Relaxed surfaces of CrGe3Sn3Te7 (R3)

Miller indices refer to the conventional cell with roughly a = 11.4 Å, c = 10.7 Å. A slab's termination, or an adsorbate's site, needn't be the most stable one. Unless it was free, the lattice is the bulk crystal's, which may come from another functional.

A (3-2-12) slab (4 Cr, 12 Ge, 12 Sn and 28 Te atoms, net moment 16 μB), relaxed in r2SCAN with the first 28 atoms held:
56
Lattice="9.7669 0 0 1.7268 13.5007 0 0 0 23.8458" pbc="T T F"
Ge 9.714 9.537 10.218
Ge 1.88 13.471 10.208
Te 3.168 0.769 10.323
Te 9.055 2.803 10.313
Sn 2.19 3.793 10.265
Ge 3.874 7.675 10.276
Te 7.134 8.372 10.327
Sn 5.872 11.363 10.296
Sn 6.02 1.859 10.403
Cr 8.02 5.637 10.375
Te 1.099 6.643 10.405
Te 5.278 4.778 10.454
Te 9.006 12.328 10.468
Te 3.042 10.367 10.57
Ge 3.103 0.818 13.286
Ge 5.037 4.753 13.276
Sn 7.073 8.575 13.333
Ge 8.757 12.457 13.344
Sn 9.029 2.645 13.364
Te 8.052 5.551 13.391
Te 4.172 7.585 13.381
Cr 3.137 10.419 13.443
Te 2.25 13.154 13.395
Te 2.396 3.609 13.536
Sn 1.137 6.641 13.471
Te 10.161 9.56 13.522
Te 5.982 11.425 13.473
Te 6.199 1.648 13.638
Te 5.906 11.694 7.24
Te 6.086 1.878 7.305
Te 2.405 3.53 7.266
Te 0.502 0.02 7.388
Sn 0.97 6.608 7.441
Te 9.872 9.517 7.426
Cr 3.226 0.842 7.494
Te 4.192 7.491 7.464
Sn 2.919 10.564 7.533
Sn 8.722 12.509 7.466
Ge 8.771 2.73 7.553
Te 7.956 5.599 7.557
Ge 6.859 8.239 7.583
Ge 4.881 4.696 7.651
Ge 7.837 5.649 16.191
Ge 9.799 9.609 16.237
Te 3.143 10.368 16.18
Ge 2.092 3.794 16.287
Te 5.323 4.438 16.324
Te 9.004 12.457 16.317
Cr 6.231 1.771 16.359
Te 9.034 2.728 16.42
Sn 4.03 7.496 16.356
Te 7.235 8.393 16.381
Sn 2.089 13.43 16.352
Te 3.57 0.898 16.469
Te 1.222 6.453 16.494
Sn 5.925 11.553 16.457

A (3-2-12) slab (4 Cr, 12 Ge, 12 Sn and 28 Te atoms, net moment 14.2 μB), relaxed in r2SCAN with the first 14 atoms held:
56
Lattice="9.7669 0 0 1.7268 13.5007 0 0 0 26.4504" pbc="T T F"
Ge 7.987 5.6 12.924
Ge 9.921 9.535 12.914
Ge 2.147 3.739 12.983
Te 5.407 4.435 13.033
Sn 4.146 7.427 13.002
Te 3.168 10.333 13.03
Te 9.055 12.367 13.02
Sn 2.19 13.357 12.971
Cr 6.294 1.701 13.081
Te 9.139 2.706 13.111
Sn 6.02 11.423 13.109
Te 3.551 0.842 13.16
Te 7.279 8.391 13.174
Te 1.315 6.43 13.276
Te 3.26 9.975 7.676
Te 4.172 7.692 10.045
Te 6.179 11.491 10.001
Te 8.129 5.574 10.148
Te 2.418 13.084 10.051
Sn 9.032 2.646 10.185
Te 2.455 3.573 10.233
Sn 7.007 8.585 10.236
Te 10.169 9.566 10.189
Cr 3.064 10.345 10.209
Te 6.237 1.686 10.307
Ge 5.131 4.344 10.331
Sn 1.175 6.581 10.277
Ge 8.77 12.319 10.278
Ge 3.222 0.681 10.407
Te 6.278 1.719 16.084
Te 8.272 5.721 16.238
Te 6.122 11.34 16.236
Te 2.357 3.653 16.271
Cr 1.325 6.498 16.284
Sn 9.017 12.21 16.33
Ge 3.342 0.762 16.409
Sn 5.307 4.664 16.389
Te 4.164 7.597 16.403
Te 10.189 9.299 16.361
Te 2.346 13.258 16.401
Ge 6.938 8.627 16.597
Ge 3.119 10.444 16.579
Sn 9.165 2.907 16.793
Ge 8.523 4.893 18.811
Ge 6.257 1.531 18.876
Te 1.168 6.373 19.082
Cr 6.17 11.393 19.087
Ge 2.175 13.122 19.107
Te 3.716 0.577 19.214
Sn 2.47 3.617 19.19
Sn 4.246 7.334 19.299
Sn 10.001 9.342 19.262
Te 9.026 12.37 19.337
Te 5.354 4.513 19.383
Te 7.007 8.769 19.376
Te 3.384 10.659 19.377

A (10-11) slab (2 Cr, 6 Ge, 6 Sn and 14 Te atoms, net moment 8 μB), relaxed in r2SCAN with the first 11 atoms held:
28
Lattice="7.4919 0 0 -1.1256 7.4069 0 0 0 28.3383" pbc="T T F"
Cr 5.228 6.082 11.844
Te 3.956 3.559 12.375
Sn 2.649 0.61 12.747
Te 0.245 5.291 13.323
Sn 6.325 2.502 13.908
Te 4.068 7.12 14.43
Ge 2.66 4.356 14.764
Te 1.562 1.817 15.601
Sn -0.92 6.258 15.976
Te 5.25 3.661 16.745
Ge 3.907 0.734 16.897
Te 6.232 1.303 7.245
Ge 4.257 6.193 7.904
Te 2.655 3.216 8.17
Sn 1.273 0.608 8.651
Ge 5.032 2.454 9.438
Te 6.313 5.016 9.439
Te 2.887 6.785 10.222
Ge 1.616 4.306 10.435
Te 0.058 1.187 11.314
Te 1.667 5.466 17.87
Ge -0.003 3.005 18.28
Te 5.296 7.269 18.853
Cr 4.072 4.643 19.135
Te 2.876 2.029 19.54
Sn 0.398 6.753 20.185
Te 6.227 3.878 20.667
Sn 5.136 1.211 21.158

A (02-21) slab (3 Cr, 9 Ge, 9 Sn and 21 Te atoms, net moment 12 μB), relaxed in r2SCAN with the first 16 atoms held:
42
Lattice="9.7669 0 0 -3.1567 9.2427 0 0 0 27.4947" pbc="T T F"
Sn 2.864 6.918 11.392
Te 5.899 7.839 11.621
Sn -0.967 8.789 11.904
Te 5.278 0.413 12.409
Cr 8.02 1.249 12.62
Te 1.099 2.188 12.982
Ge 3.874 3.204 13.204
Te 7.134 3.844 13.483
Ge -0.053 4.98 13.766
Te 3.042 5.646 14.374
Sn 5.872 6.677 14.446
Te -0.761 7.529 14.929
Ge 1.88 8.694 15.063
Te 8.052 0.166 15.437
Sn 1.137 1.168 15.873
Te 4.172 2.088 16.103
Te 0.902 4.484 7.178
Sn 3.676 5.178 7.582
Te 7.215 6.041 7.963
Cr 0.086 6.866 8.327
Te 2.73 7.788 8.48
Ge 6.279 8.411 8.885
Te 2.268 0.231 8.987
Ge 5.21 1.364 9.783
Sn 1.077 3.189 9.8
Te 7.875 2.198 9.944
Te 4.113 3.995 10.396
Ge 7.048 4.837 10.47
Te 0.007 5.838 11.128
Sn 7.12 3.016 16.402
Te 0.36 3.892 16.983
Cr 3.13 4.831 17.084
Te 6.12 5.745 17.466
Ge -0.974 6.752 17.559
Te 2.206 7.472 17.75
Ge 4.661 8.506 18.08
Te 1.262 0.074 18.864
Sn 4.037 1.136 18.931
Te 7.298 1.793 19.413
Ge 0.194 2.597 19.417
Te 3.354 3.948 19.713
Sn 6.145 4.483 20.134

A (01-12) slab (3 Cr, 9 Ge, 9 Sn and 21 Te atoms, net moment 12 μB), relaxed in r2SCAN with the first 16 atoms held:
42
Lattice="7.4919 0 0 0 11.3632 0 0 0 28.2777" pbc="T T F"
Sn 6.571 8.847 11.634
Te 2.831 3.406 11.892
Sn 5.199 1.612 12.39
Te 1.799 7.277 12.461
Cr 4.102 5.682 13.104
Te 0.436 0 13.249
Ge 2.781 9.701 13.548
Te 6.611 4.126 13.731
Ge 1.534 2.484 14.236
Te 5.303 8.1 14.452
Sn 0.398 6.586 15.038
Te 4.125 0.681 15.31
Ge 6.505 10.541 15.626
Te 2.943 4.819 15.754
Sn 5.446 3.165 16.386
Te 1.705 9.087 16.644
Te 3.967 9.188 7.248
Sn 6.255 7.476 7.713
Te 3.049 1.582 7.804
Te 1.696 5.592 8.39
Cr 5.172 11.325 8.575
Te 0.074 9.826 8.908
Ge 3.76 3.807 9.179
Ge 2.884 7.918 9.464
Te 6.461 2.411 9.671
Sn 1.522 0.87 10.189
Te 5.3 6.421 10.4
Ge 0.305 4.856 10.662
Te 4.008 10.477 11.172
Te 0.597 1.558 17.197
Sn 4.097 7.24 17.165
Cr 2.997 11.346 17.804
Te 6.79 5.599 17.977
Ge 1.66 4.022 18.167
Te 5.66 9.842 18.633
Ge 0.665 8.422 19.082
Te 4.147 2.392 19.218
Sn 6.709 1.013 19.769
Te 3.131 6.293 20.005
Ge 5.369 4.709 20.193
Te 2.083 10.518 20.291
Sn 4.303 8.796 21.062
